Relaxed structures from a DFT study of As on Ga's site at the Ga core of the Frank partial of vacancy type in GaAs (F-43m)

They can include metastable forms and reference structures, such as a clean host or a free molecule. Learned potentials proposed many of the starting structures, and made any amorphous part.

The defect in the dipole's cell (As309Ga307, charge +2), relaxed in r2SCAN:
616
Lattice="21.3215 -21.2769 -1.8854 20.0624 21.2769 1.9412 0 0 16.0337" pbc="T T T"
As 23.969 -11.876 0.05
Ga 26.287 -11.048 0.029
As 26.288 -8.584 0.035
Ga 28.533 -7.623 0.009
As 33.075 -7.447 0.028
Ga 7.868 -6.642 0.043
As 28.501 -5.203 0.03
Ga 24.013 -4.56 0.043
As 7.918 -4.173 0.031
Ga 30.538 -3.885 0.035
As 35.291 -3.732 0.043
Ga 10.28 -3.62 -0.032
Ga 3.358 -2.957 0.03
Ga 29.52 -1.693 0.002
As 3.5 -0.472 0.042
As 37.72 -0.353 0.048
As 19.112 -18.341 0.09
Ga 21.5 -17.579 0.093
As 21.585 -15.117 0.072
Ga 23.942 -14.341 0.06
Ga 16.945 -14.108 0.076
As 17 -11.642 0.07
Ga 19.346 -10.953 0.065
Ga 12.431 -10.407 0.077
As 19.379 -8.501 0.063
As 12.447 -7.953 0.089
Ga 21.701 -7.759 0.054
Ga 14.814 -7.393 0.059
Ga 35.284 -6.259 0.05
As 21.71 -5.31 0.057
As 14.846 -4.961 0.061
Ga 17.188 -4.328 0.066
Ga 37.653 -2.848 0.053
As 24.107 -2.119 0.064
As 17.237 -1.909 0.085
Ga 19.542 -1.165 0.064
Ga 12.702 -0.595 0.093
Ga 14.95 2.123 0.215
As 12.598 1.737 0.87
Ga 9.47 7.564 1.784
As 7.359 6.181 1.938
As 14.089 7.661 1.922
As 9.535 10.026 1.873
As 16.306 11.03 1.948
Ga 11.684 11.333 1.912
Ga 27.46 -14.297 2.034
As 27.474 -11.792 2.039
Ga 29.687 -10.639 2.012
As 29.769 -8.166 2.024
Ga 25.154 -7.769 2.043
Ga 31.896 -6.798 2.036
Ga 27.418 -4.391 2.045
As 31.918 -4.255 2.014
As 4.508 -3.836 2.032
Ga 6.897 -3.169 2.033
Ga 34.097 -2.917 2.044
Ga 22.954 -1.229 2.047
As 7.175 -0.655 2.023
As 34.093 -0.309 2.039
Ga 4.816 0.315 2.021
Ga 31.9 0.945 1.989
As 22.967 1.19 2.042
Ga 25.261 1.972 2.035
As 4.971 2.817 2.01
As 32.148 3.441 2.033
Ga 7.377 3.602 2.018
Ga 34.541 4.018 2.025
As 25.293 4.371 2.019
As 18.532 4.529 2.042
Ga 27.641 4.923 2.019
Ga 20.816 5.312 2.024
As 34.647 6.506 2.012
As 27.725 7.354 2.006
As 20.842 7.748 1.991
Ga 30.103 7.861 2.006
Ga 23.155 8.486 1.995
Ga 16.334 8.588 1.961
As 30.125 10.316 1.998
As 23.187 10.927 1.981
Ga 25.528 11.605 1.987
Ga 18.613 11.868 1.963
As 25.565 14.051 1.977
As 18.639 14.324 1.953
Ga 20.98 15.105 1.965
As 21.048 17.564 1.957
As 22.684 -18.407 2.102
Ga 17.951 -17.488 2.093
As 25.119 -15.149 2.067
As 18.065 -15.012 2.08
Ga 20.428 -14.278 2.077
As 20.481 -11.814 2.068
As 13.545 -11.345 2.07
Ga 22.817 -11.047 2.056
Ga 15.897 -10.723 2.073
As 22.844 -8.585 2.056
As 15.92 -8.272 2.074
As 8.961 -7.57 2.054
Ga 18.266 -7.627 2.067
Ga 11.31 -6.966 2.063
As 25.154 -5.307 2.055
As 18.289 -5.189 2.07
As 11.325 -4.483 2.07
Ga 20.599 -4.457 2.059
Ga 13.732 -4.115 2.066
As 20.666 -2.019 2.053
As 27.73 -1.933 2.138
As 13.705 -1.72 2.075
Ga 16.078 -1.072 2.081
Ga 38.961 0.458 2.051
As 16.251 1.319 2.091
Ga 18.514 2.101 2.061
Ga 13.989 5.267 2.126
As 11.567 4.747 2.538
As 12.742 1.499 3.386
As 10.848 6.886 3.661
Ga 12.895 8.282 3.905
As 12.891 10.718 3.923
As 15.152 14.252 3.942
As 17.509 17.599 3.947
As 19.975 20.877 3.949
Ga 26.279 -11.046 4.045
As 26.291 -8.578 4.047
As 12.449 -7.942 4.044
Ga 28.535 -7.614 4.027
As 33.079 -7.461 4.042
As 28.53 -5.194 4.038
Ga 30.639 -3.987 4.041
As 35.293 -3.735 4.05
Ga 3.359 -2.96 4.028
As 29.46 -1.757 4.021
As 3.505 -0.477 4
Ga 1.169 0.397 3.996
As 30.512 0.445 4.043
Ga 35.38 0.526 4.038
As 26.359 1.156 4.043
Ga 15.035 2.116 4.027
As 8.554 2.611 4.046
As 35.626 3.048 4.031
Ga 3.753 3.649 3.996
As 28.734 4.083 4.037
As 21.907 4.461 4.037
Ga 31.117 4.472 4.037
Ga 24.21 5.202 4.041
Ga 17.425 5.352 4.045
As 31.209 6.926 4.015
Ga 33.575 7.472 4.019
As 24.269 7.627 4
As 17.435 7.784 3.986
Ga 26.61 8.277 3.985
Ga 19.731 8.591 3.997
As 26.643 10.709 3.985
As 19.748 11.038 3.974
Ga 29.017 11.248 3.999
Ga 15.133 11.773 3.952
Ga 22.075 11.8 3.982
As 22.122 14.255 3.972
Ga 24.476 14.968 3.982
Ga 17.473 15.131 3.956
Ga 19.88 18.4 3.957
As 19.114 -18.342 4.102
Ga 21.502 -17.582 4.107
As 21.584 -15.118 4.084
Ga 23.94 -14.344 4.074
Ga 16.943 -14.115 4.082
As 23.964 -11.876 4.063
As 16.997 -11.649 4.075
Ga 19.344 -10.958 4.072
Ga 12.437 -10.396 4.059
As 19.374 -8.507 4.069
Ga 21.695 -7.766 4.06
Ga 14.812 -7.373 4.084
Ga 7.86 -6.638 4.058
Ga 35.286 -6.263 4.057
As 21.696 -5.321 4.061
As 14.837 -4.936 4.093
Ga 23.986 -4.551 4.05
Ga 17.185 -4.325 4.076
As 7.902 -4.166 4.063
Ga 37.655 -2.847 4.063
As 24.016 -2.117 4.056
As 17.241 -1.906 4.067
Ga 19.549 -1.161 4.056
Ga 26.234 -1.214 4.05
Ga 12.706 -0.786 4.135
As 37.719 -0.353 4.054
Ga 8.248 0.108 4.148
As 19.551 1.268 4.092
Ga 21.841 2.033 4.051
As 15.166 4.509 4.086
Ga 10.269 -3.644 4.176
Ga 11.025 3.091 4.252
As 10.353 -1.226 4.816
Ga 28.568 1.801 4.816
Ga 9.558 7.319 5.786
As 9.599 9.874 5.833
As 27.755 -1.919 5.938
As 7.348 6.143 5.901
As 13.991 7.53 5.939
Ga 11.684 11.308 5.925
Ga 27.494 -14.319 6.047
As 27.488 -11.808 6.036
Ga 29.716 -10.682 5.959
As 29.781 -8.195 6.012
Ga 25.152 -7.762 6.048
Ga 31.894 -6.795 6.041
As 25.156 -5.3 6.042
Ga 27.419 -4.377 6.028
As 4.472 -3.851 6.042
Ga 4.668 0.336 6.031
Ga 25.193 1.932 6.038
As 4.954 2.819 6
As 32.144 3.38 6.016
Ga 7.377 3.594 6.018
Ga 34.528 4.007 6.031
As 25.336 4.351 6.028
Ga 27.67 5.055 6.015
Ga 20.799 5.301 6.042
As 34.643 6.497 6.026
As 27.712 7.45 6.005
As 20.854 7.74 5.998
Ga 30.107 7.88 6.014
Ga 16.247 8.519 5.98
Ga 23.164 8.487 6.002
As 30.133 10.331 6.006
As 23.188 10.926 5.988
As 16.283 10.983 5.962
Ga 25.533 11.585 5.995
Ga 18.592 11.846 5.974
As 25.564 14.037 5.989
As 18.63 14.308 5.963
Ga 20.974 15.097 5.972
As 21.047 17.559 5.962
As 22.695 -18.406 6.115
Ga 17.945 -17.485 6.101
As 25.137 -15.15 6.075
As 18.063 -15.008 6.09
Ga 20.425 -14.276 6.085
As 20.48 -11.812 6.077
As 13.537 -11.319 6.076
Ga 22.815 -11.044 6.066
Ga 15.898 -10.733 6.078
As 22.843 -8.581 6.062
As 15.923 -8.288 6.076
As 8.975 -7.577 6.06
Ga 18.265 -7.631 6.075
Ga 11.359 -7.095 6.076
As 18.285 -5.196 6.078
As 11.411 -4.667 6.083
Ga 20.594 -4.462 6.066
As 31.916 -4.249 6.072
Ga 13.744 -4.012 6.1
Ga 6.839 -3.17 6.064
Ga 34.111 -2.93 6.058
As 20.638 -2.027 6.077
As 13.855 -1.568 6.142
Ga 22.931 -1.24 6.061
Ga 16.201 -1.03 6.089
As 6.926 -0.64 6.084
As 34.15 -0.336 6.053
Ga 38.971 0.456 6.06
Ga 31.952 0.831 6.079
As 22.924 1.179 6.056
As 16.05 1.373 6.134
Ga 18.378 2.117 6.081
As 18.502 4.541 6.07
Ga 13.894 5.08 6.073
As 12.107 3.436 6.385
As 10.383 -1.19 7.343
Ga 28.633 1.83 7.291
As 10.705 6.863 7.844
Ga 12.827 8.204 7.936
As 12.874 10.669 7.935
Ga 26.287 -11.047 8.044
As 26.288 -8.584 8.047
Ga 28.532 -7.622 8.022
As 28.499 -5.202 8.032
As 7.918 -4.174 8.048
Ga 10.28 -3.62 7.985
Ga 3.358 -2.957 8.047
As 24.103 -2.12 8.037
Ga 8.335 0.204 7.964
Ga 1.166 0.398 8.035
As 26.403 1.192 8.031
As 8.587 2.819 8.046
As 35.623 3.049 8.039
Ga 3.773 3.649 8.005
As 28.737 4.128 8.006
As 21.916 4.459 8.041
Ga 31.128 4.473 8.013
Ga 24.216 5.203 8.014
As 31.215 6.931 8.013
Ga 33.575 7.493 8.023
As 24.268 7.628 8.011
As 17.444 7.784 7.982
Ga 26.609 8.272 8.027
Ga 19.737 8.588 7.992
As 26.641 10.703 8.009
As 19.748 11.034 7.98
Ga 29.012 11.245 8.008
Ga 15.112 11.759 7.957
Ga 22.073 11.795 7.989
As 15.146 14.246 7.952
As 22.113 14.248 7.98
Ga 24.463 14.957 7.987
Ga 17.47 15.129 7.963
As 17.511 17.6 7.957
Ga 19.887 18.403 7.965
As 20 20.88 7.956
As 19.11 -18.34 8.108
Ga 21.499 -17.579 8.11
As 21.585 -15.117 8.089
Ga 23.942 -14.341 8.076
Ga 16.953 -14.098 8.094
As 23.969 -11.876 8.066
As 17.004 -11.635 8.086
Ga 19.35 -10.949 8.081
Ga 12.432 -10.405 8.093
As 19.381 -8.498 8.078
As 12.447 -7.951 8.105
Ga 21.702 -7.758 8.068
Ga 14.814 -7.392 8.075
As 33.074 -7.446 8.052
Ga 7.868 -6.643 8.059
Ga 35.283 -6.259 8.069
As 21.71 -5.31 8.066
As 14.846 -4.96 8.078
Ga 24.012 -4.56 8.057
Ga 17.188 -4.328 8.084
Ga 30.536 -3.885 8.051
As 35.29 -3.732 8.073
Ga 37.653 -2.847 8.074
As 17.237 -1.909 8.11
Ga 29.514 -1.695 8.095
Ga 19.543 -1.165 8.091
Ga 12.702 -0.595 8.112
As 3.5 -0.473 8.059
As 37.721 -0.353 8.066
As 30.534 0.489 8.065
Ga 35.381 0.525 8.071
As 19.558 1.263 8.056
Ga 21.847 2.03 8.061
As 15.107 4.526 8.117
Ga 17.381 5.355 8.08
Ga 26.309 -1.155 8.234
Ga 14.951 2.122 8.234
Ga 10.727 4.353 8.162
As 12.598 1.737 8.887
Ga 9.47 7.565 9.802
As 14.089 7.662 9.94
As 9.534 10.028 9.894
Ga 11.683 11.333 9.927
Ga 29.683 -10.626 10.03
As 29.759 -8.154 10.045
Ga 27.395 -4.411 10.045
As 4.508 -3.837 10.049
As 7.175 -0.655 10.04
Ga 4.816 0.315 10.037
As 4.97 2.817 10.027
As 32.166 3.485 10.037
Ga 7.376 3.602 10.034
Ga 34.553 4.04 10.04
As 25.3 4.376 10.038
Ga 27.647 4.933 10.034
Ga 20.818 5.312 10.044
As 7.36 6.182 9.955
As 34.657 6.522 10.029
As 27.728 7.362 10.017
As 20.843 7.748 10.009
Ga 30.107 7.862 10.021
Ga 23.156 8.487 10.012
Ga 16.334 8.588 9.979
As 30.127 10.318 10.013
As 23.188 10.927 9.998
As 16.306 11.03 9.967
Ga 25.529 11.604 10.002
Ga 18.613 11.869 9.98
As 25.565 14.051 9.993
As 18.639 14.324 9.972
Ga 20.98 15.106 9.982
As 21.048 17.565 9.976
As 22.683 -18.407 10.119
Ga 17.947 -17.486 10.111
As 25.119 -15.148 10.083
As 18.067 -15.009 10.097
Ga 20.428 -14.278 10.094
Ga 27.459 -14.294 10.05
As 20.48 -11.815 10.084
As 27.473 -11.789 10.055
As 13.551 -11.334 10.087
Ga 22.815 -11.051 10.073
Ga 15.903 -10.715 10.09
As 22.839 -8.591 10.07
As 15.925 -8.265 10.091
Ga 25.147 -7.782 10.058
As 8.962 -7.57 10.071
Ga 18.271 -7.623 10.083
Ga 11.311 -6.965 10.08
Ga 31.886 -6.779 10.054
As 25.143 -5.326 10.062
As 18.296 -5.185 10.086
As 11.326 -4.482 10.087
Ga 20.608 -4.456 10.075
As 31.887 -4.256 10.051
Ga 13.734 -4.114 10.084
Ga 6.897 -3.169 10.05
Ga 34.065 -2.92 10.064
As 20.692 -2.019 10.073
As 27.743 -1.977 10.069
As 13.707 -1.719 10.094
Ga 22.993 -1.24 10.068
Ga 16.081 -1.072 10.102
As 34.08 -0.298 10.059
Ga 38.961 0.458 10.07
Ga 31.907 1.009 10.055
As 22.985 1.184 10.06
As 16.252 1.319 10.111
Ga 25.281 1.975 10.062
Ga 18.515 2.101 10.081
As 18.533 4.529 10.061
Ga 13.989 5.267 10.143
As 11.567 4.747 10.555
As 12.741 1.499 11.402
As 10.847 6.887 11.679
Ga 12.893 8.285 11.922
As 12.888 10.721 11.941
Ga 28.514 -7.59 12.045
Ga 3.359 -2.96 12.045
Ga 29.595 -1.678 12.044
As 3.505 -0.477 12.017
Ga 1.169 0.397 12.013
Ga 15.034 2.117 12.044
As 35.624 3.054 12.048
Ga 3.752 3.65 12.013
As 31.217 6.942 12.033
Ga 33.582 7.486 12.036
As 24.272 7.63 12.016
As 17.436 7.785 12.003
Ga 26.612 8.28 12.001
Ga 19.731 8.592 12.014
As 26.644 10.711 12.001
As 19.748 11.039 11.991
Ga 29.02 11.247 12.016
Ga 15.131 11.775 11.969
Ga 22.075 11.8 11.999
As 15.15 14.253 11.962
As 22.122 14.255 11.989
Ga 24.477 14.967 11.999
Ga 17.471 15.132 11.974
As 17.507 17.6 11.967
Ga 19.878 18.401 11.975
As 19.974 20.877 11.966
As 19.112 -18.342 12.118
Ga 21.5 -17.583 12.124
As 21.583 -15.12 12.102
Ga 23.939 -14.345 12.091
Ga 16.95 -14.105 12.099
As 23.961 -11.879 12.08
As 17.003 -11.641 12.092
Ga 19.349 -10.952 12.089
Ga 26.275 -11.048 12.062
Ga 12.441 -10.39 12.076
As 26.283 -8.585 12.064
As 19.38 -8.501 12.086
As 12.452 -7.937 12.062
Ga 21.701 -7.762 12.076
As 33.07 -7.453 12.058
Ga 14.816 -7.37 12.101
Ga 7.861 -6.639 12.075
Ga 35.277 -6.258 12.074
As 21.707 -5.314 12.078
As 28.498 -5.186 12.056
As 14.842 -4.932 12.111
Ga 24.002 -4.554 12.067
Ga 17.192 -4.324 12.094
As 7.902 -4.167 12.08
Ga 30.554 -3.887 12.059
As 35.279 -3.73 12.066
Ga 37.644 -2.846 12.08
As 24.103 -2.117 12.072
As 17.255 -1.905 12.085
Ga 19.568 -1.16 12.075
Ga 26.348 -1.206 12.065
As 37.717 -0.351 12.071
As 30.55 0.521 12.054
Ga 35.376 0.528 12.055
As 26.405 1.166 12.063
As 19.56 1.268 12.109
Ga 21.854 2.026 12.069
As 8.553 2.611 12.063
As 28.74 4.127 12.056
As 15.165 4.511 12.103
As 21.912 4.457 12.054
Ga 31.129 4.489 12.054
Ga 24.213 5.204 12.059
Ga 17.425 5.353 12.062
Ga 10.27 -3.645 12.193
Ga 12.704 -0.786 12.151
Ga 8.247 0.109 12.164
Ga 11.023 3.092 12.268
As 10.351 -1.226 12.832
Ga 28.623 1.842 12.81
Ga 9.556 7.325 13.803
As 9.596 9.882 13.849
As 7.347 6.146 13.917
Ga 11.679 11.318 13.941
Ga 29.713 -10.671 13.975
As 29.773 -8.184 14.024
As 27.761 -1.97 14.047
Ga 4.668 0.337 14.047
Ga 31.958 0.891 14.05
As 4.954 2.82 14.016
As 32.161 3.421 14.047
Ga 7.376 3.596 14.035
As 25.344 4.36 14.044
Ga 27.674 5.075 14.036
As 34.654 6.513 14.042
As 13.99 7.533 13.955
As 27.713 7.467 14.027
As 20.855 7.74 14.013
Ga 30.111 7.884 14.034
Ga 16.247 8.52 13.996
Ga 23.165 8.488 14.019
As 30.137 10.335 14.025
As 23.189 10.926 14.005
As 16.282 10.984 13.978
Ga 25.534 11.584 14.013
Ga 18.592 11.846 13.991
As 25.564 14.036 14.006
As 18.629 14.308 13.98
Ga 20.973 15.097 13.989
As 21.047 17.559 13.979
As 22.695 -18.406 14.131
Ga 17.944 -17.486 14.119
As 25.137 -15.149 14.092
As 18.062 -15.009 14.106
Ga 20.423 -14.278 14.103
Ga 27.493 -14.316 14.065
As 20.477 -11.815 14.094
As 27.488 -11.805 14.054
As 13.539 -11.317 14.094
Ga 22.811 -11.049 14.084
Ga 15.9 -10.73 14.096
As 22.837 -8.589 14.082
As 15.926 -8.286 14.094
Ga 25.144 -7.777 14.068
As 8.975 -7.576 14.077
Ga 18.269 -7.629 14.092
Ga 11.36 -7.094 14.094
Ga 31.885 -6.778 14.057
As 25.143 -5.322 14.069
As 18.292 -5.193 14.096
As 11.412 -4.666 14.1
Ga 20.603 -4.462 14.085
Ga 27.394 -4.402 14.063
As 31.888 -4.253 14.07
Ga 13.746 -4.011 14.117
As 4.472 -3.851 14.058
Ga 6.839 -3.17 14.081
Ga 34.08 -2.935 14.072
As 20.666 -2.027 14.092
Ga 22.973 -1.249 14.073
Ga 16.201 -1.029 14.101
As 6.926 -0.639 14.101
As 34.137 -0.327 14.064
Ga 38.97 0.456 14.075
As 22.947 1.174 14.072
As 16.051 1.373 14.149
Ga 25.217 1.938 14.052
Ga 18.378 2.116 14.095
Ga 34.537 4.03 14.05
As 18.503 4.541 14.085
Ga 13.893 5.083 14.089
Ga 20.8 5.301 14.057
As 13.855 -1.567 14.156
As 12.106 3.438 14.399
Ga 28.629 1.851 15.278
As 10.384 -1.19 15.358
Ga 26.307 -1.148 15.866
As 10.705 6.863 15.859
As 12.872 10.672 15.949
Ga 8.335 0.204 15.98
As 30.53 0.49 16.035
Ga 3.773 3.65 16.022
As 28.737 4.136 16.026
Ga 31.128 4.475 16.041
Ga 24.216 5.204 16.029
As 31.217 6.933 16.038
Ga 33.576 7.496 16.041
As 24.268 7.629 16.028
As 17.444 7.784 15.997
Ga 12.826 8.207 15.952
Ga 19.737 8.588 16.007
As 26.641 10.705 16.029
As 19.748 11.034 15.996
Ga 29.012 11.246 16.026
Ga 15.111 11.76 15.973
Ga 22.073 11.795 16.006
As 15.144 14.247 15.966
As 22.113 14.248 15.996
Ga 24.463 14.957 16.003
Ga 17.468 15.13 15.979
As 17.509 17.601 15.97
Ga 19.885 18.404 15.981
As 20 20.881 15.973
Ga 1.166 0.398 16.052
Ga 35.38 0.524 16.068
As 26.413 1.197 16.061
As 19.558 1.263 16.067
Ga 21.847 2.03 16.067
As 8.586 2.82 16.062
As 35.622 3.048 16.054
As 15.106 4.526 16.132
As 21.916 4.459 16.054
Ga 17.381 5.355 16.095
Ga 26.609 8.274 16.051
Ga 10.727 4.351 16.178
